Relaxed surfaces of SnTeHf2Ir2 (P-4m2)

Miller indices refer to the conventional cell with roughly a = 4.4 Å, c = 6.3 Å. A slab's termination, or an adsorbate's site, needn't be the most stable one. Unless it was free, the lattice is the bulk crystal's, which may come from another functional.

A (112) slab (8 Hf, 8 Ir, 4 Sn and 4 Te atoms), relaxed in RPBE:
24
Lattice="6.3973 0 0 0 9.0297 0 0 0 21.8256" pbc="T T F"
Sn 0.085 4.5 7.258
Te 0.123 8.973 7.327
Hf 3.247 0.004 7.634
Ir 4.753 2.215 7.657
Hf 3.228 4.445 7.655
Ir 4.726 6.757 7.741
Hf 6.366 2.218 9.717
Hf 6.348 6.763 9.735
Sn 3.158 2.226 9.845
Ir 1.605 4.503 9.812
Te 3.127 6.746 9.833
Ir 1.62 8.99 9.76
Te 6.325 4.48 11.993
Ir 4.804 6.723 12.014
Sn 6.357 9 11.981
Ir 4.818 2.236 12.066
Hf 3.149 4.463 12.091
Hf 3.167 9.008 12.109
Ir 1.527 4.469 14.085
Hf 0.048 2.192 14.192
Hf 0.029 6.781 14.171
Ir 1.554 9.011 14.168
Te 3.321 2.253 14.499
Sn 3.284 6.726 14.568

A (112) slab with C added as an adsorbate (1 C, 8 Hf, 8 Ir, 4 Sn and 4 Te atoms), relaxed in RPBE with the first 12 atoms held:
25
Lattice="6.3973 0 0 0 9.0297 0 0 0 21.8256" pbc="T T F"
Sn 0.085 4.5 6.008
Te 0.123 8.973 6.077
Hf 3.247 0.004 6.384
Ir 4.753 2.215 6.407
Hf 3.228 4.445 6.405
Ir 4.726 6.757 6.491
Hf 6.366 2.218 8.467
Hf 6.348 6.763 8.485
Ir 1.62 8.99 8.51
Sn 3.158 2.226 8.595
Ir 1.605 4.503 8.562
Te 3.127 6.746 8.583
Te 6.312 4.489 10.718
Hf 3.216 0.004 10.828
Ir 4.824 2.224 10.789
Hf 3.156 4.471 10.8
Ir 4.761 6.756 10.795
Sn 0.032 8.987 10.795
Ir 1.497 4.399 12.813
Ir 1.617 0.117 13.035
Hf 0.004 2.205 12.951
Hf 6.331 6.621 13.091
Te 3.263 2.286 13.171
Sn 3.259 6.45 13.481
C 1.365 7.737 14.206

A (112) slab with C added as an adsorbate (1 C, 8 Hf, 8 Ir, 4 Sn and 4 Te atoms), relaxed in RPBE with the first 12 atoms held:
25
Lattice="6.3973 0 0 0 9.0297 0 0 0 21.8256" pbc="T T F"
Sn 0.085 4.5 6.008
Te 0.123 8.973 6.077
Hf 3.247 0.004 6.384
Ir 4.753 2.215 6.407
Hf 3.228 4.445 6.405
Ir 4.726 6.757 6.491
Hf 6.366 2.218 8.467
Hf 6.348 6.763 8.485
Ir 1.62 8.99 8.51
Sn 3.158 2.226 8.595
Ir 1.605 4.503 8.562
Te 3.127 6.746 8.583
Sn 6.311 8.991 10.691
Ir 4.841 2.255 10.795
Hf 3.145 4.457 10.824
Te 6.343 4.495 10.75
Ir 4.785 6.715 10.767
Hf 3.232 9.026 10.881
Ir 1.549 4.501 12.84
Hf 0.036 2.106 12.941
Hf 6.321 6.884 12.968
C 0.294 8.987 12.993
Ir 2.253 0.077 13.235
Te 3.408 2.463 13.304
Sn 3.212 6.618 13.289
